Relaxed structures: P63/mmc LaSeF(10-14) on P63/mmc YSF(10-10)

1 cell of LaSeF(10-14) on 1 of YSF(10-10), with [1-210] along [1-210]; the film is strained by +0.0% and −4.2% in the plane and +2.1% along its normal. The learned potential PET-MAD placed the film on the substrate, for up to three pairs of terminations. DFT then relaxed up to 6 Å on each side of the interface, with the rest of the substrate held and the rest of the film rigid, and the same atoms of each slab alone.

The interface (46 F, 22 La, 24 S, 22 Se and 24 Y atoms), relaxed in r2SCAN+rVV10:
138
Lattice="4.0266 0 0 0 16.708 0 0 0 56" pbc="T T F"
F 2.008 4.375 6.983
S 0.001 1.467 7.54
S 0.004 6.968 7.844
Y 4.019 4.144 7.893
Y 2.016 8.198 9.043
Y 2.014 0.692 9.063
F 2.014 12.564 9.092
F 2.017 3.252 9.243
S 0.004 15.524 9.969
F 0.003 4.552 10.058
S 0 9.873 10.068
Y 4.026 12.713 10.226
Y 2.012 4.185 11.348
S 2.015 6.934 11.386
F 2.017 13.079 11.438
S 2.013 1.499 11.615
F 4.025 4.122 12.419
F 0.002 12.199 12.434
Y 0.002 8.441 12.46
Y 0.001 16.642 12.473
F 2.013 4.177 13.655
S 2.013 9.796 13.655
Y 2.013 12.531 13.655
S 2.013 15.266 13.655
S 0 1.442 14.817
Y 0 4.177 14.817
S 0 6.912 14.817
F 0 12.531 14.817
Y 2.013 0 15.98
F 2.013 4.177 15.98
Y 2.013 8.354 15.98
F 2.013 12.531 15.98
F 0 4.177 17.142
S 0 9.796 17.142
Y 0 12.531 17.142
S 0 15.266 17.142
S 2.013 1.442 18.304
Y 2.013 4.177 18.304
S 2.013 6.912 18.304
F 2.013 12.531 18.304
Y 0 0 19.467
F 0 4.177 19.467
Y 0 8.354 19.467
F 0 12.531 19.467
F 2.013 4.177 20.629
S 2.013 9.796 20.629
Y 2.013 12.531 20.629
S 2.013 15.266 20.629
S 0 1.442 21.792
Y 0 4.177 21.792
S 0 6.912 21.792
F 0 12.531 21.792
Y 2.013 8.366 22.924
F 2.014 4.501 22.95
Y 2.013 16.694 22.973
F 2.014 12.491 23.073
F 0 3.777 24.047
S 4.026 9.805 24.029
Y 0.001 12.539 24.22
S 4.026 15.32 24.195
Y 2.013 4.206 25.156
S 2.012 6.866 25.191
S 2.012 1.514 25.279
F 2.012 12.867 25.442
F 0 4.619 26.26
Y 4.026 8.311 26.337
Y 4.025 0.163 26.482
F 4.025 12.037 26.486
S 2.012 9.666 27.238
F 2.013 4.316 27.566
S 2.012 15.416 27.602
Y 2.011 12.399 27.694
F 0 7.219 28.423
F 4.025 13.415 28.488
La 0 4.745 28.681
Se 4.025 1.826 29.045
Se 4.025 10.705 29.534
La 4.025 15.381 29.913
La 2.012 8.676 30.14
F 2.012 16.579 30.467
Se 2.012 5.432 30.824
Se 2.011 13.52 31.108
La 2.012 1.993 31.508
F 2.012 10.395 31.791
F 4.025 3.244 31.99
La 4.025 11.524 32.343
Se 4.024 8.3 32.686
Se 4.025 0.116 32.851
La 4.025 5.292 33.364
F 4.025 13.698 33.482
F 2.011 6.325 34.018
La 2.012 14.749 34.066
Se 2.011 3.264 34.633
Se 2.012 11.618 34.632
F 2.012 0.152 35.236
La 2.009 8.467 35.219
F 4.023 9.546 35.844
La 4.026 1.23 35.865
Se 4.025 6.437 36.456
Se 4.025 14.791 36.455
La 4.022 11.64 37.042
F 4.025 3.326 37.059
La 2.013 4.404 37.688
F 2.01 12.719 37.667
Se 2.012 1.256 38.278
Se 2.011 9.61 38.279
F 2.012 6.499 38.882
La 2.009 14.813 38.865
La 4.026 7.577 39.511
F 4.023 15.892 39.49
Se 4.025 4.429 40.101
Se 4.025 12.784 40.102
La 4.022 1.278 40.688
F 4.025 9.672 40.705
F 2.01 2.357 41.313
La 2.013 10.75 41.334
Se 2.012 7.603 41.924
Se 2.011 15.957 41.925
La 2.009 4.452 42.511
F 2.012 12.846 42.528
La 0 13.892 43.136
F 4.023 5.492 43.166
Se 4.02 2.396 43.796
Se 4.024 10.859 43.774
F 4.025 15.992 44.328
La 4.025 7.704 44.37
F 2.013 8.774 44.773
La 2.013 0.308 45.087
Se 2.01 5.599 45.599
Se 2.01 13.926 45.587
La 2.01 10.635 46.321
F 2.012 2.533 46.424
La 4.024 3.655 46.425
Se 4.024 8.733 47.169
Se 4.023 0.422 47.36
F 4.022 11.951 47.38
La 4.023 14.267 47.831
F 2.012 14.054 49.003

The strained slab of P63/mmc LaSeF(10-14) alone (22 F, 22 La and 22 Se atoms), relaxed in r2SCAN+rVV10:
66
Lattice="4.0266 0 0 0 16.708 0 0 0 34.56" pbc="T T F"
F 2.01 5.183 6.571
La 4.023 4.953 7.724
Se 4.023 2.079 8.212
F 4.023 7.248 8.182
Se 4.023 10.421 8.351
La 4.024 15.608 9.15
F 2.01 0.007 9.152
La 2.01 8.539 9.264
Se 2.01 13.627 9.926
Se 2.01 5.298 9.97
La 2.01 2.185 10.501
F 2.01 10.434 10.76
La 4.023 11.51 11.134
F 4.023 3.234 11.215
Se 4.024 0.097 11.797
Se 4.023 8.353 11.785
La 4.023 5.326 12.426
F 4.024 13.701 12.364
F 2.01 6.355 13.056
La 2.01 14.699 13.082
Se 2.01 3.283 13.629
Se 2.01 11.637 13.628
F 2.01 0.172 14.232
La 2.007 8.486 14.216
F 4.022 9.565 14.84
La 4.025 1.25 14.862
Se 4.023 6.457 15.452
Se 4.024 14.81 15.451
La 4.021 11.659 16.038
F 4.024 3.345 16.055
La 2.011 4.423 16.685
F 2.009 12.738 16.663
Se 2.01 1.276 17.274
Se 2.01 9.63 17.275
F 2.01 6.518 17.878
La 2.007 14.833 17.861
La 4.025 7.596 18.508
F 4.022 15.912 18.486
Se 4.024 4.449 19.097
Se 4.023 12.803 19.098
La 4.021 1.298 19.684
F 4.024 9.692 19.701
F 2.009 2.377 20.309
La 2.011 10.77 20.331
Se 2.01 7.622 20.92
Se 2.01 15.976 20.921
La 2.007 4.471 21.508
F 2.01 12.865 21.524
La 4.025 13.911 22.132
F 4.022 5.511 22.162
Se 4.019 2.416 22.792
Se 4.022 10.878 22.771
F 4.024 16.011 23.324
La 4.024 7.723 23.367
F 2.011 8.793 23.769
La 2.011 0.327 24.083
Se 2.008 5.618 24.595
Se 2.009 13.945 24.583
La 2.008 10.655 25.317
F 2.01 2.552 25.421
La 4.022 3.674 25.421
Se 4.023 8.752 26.165
Se 4.022 0.442 26.356
F 4.02 11.97 26.376
La 4.021 14.287 26.827
F 2.01 14.073 27.999
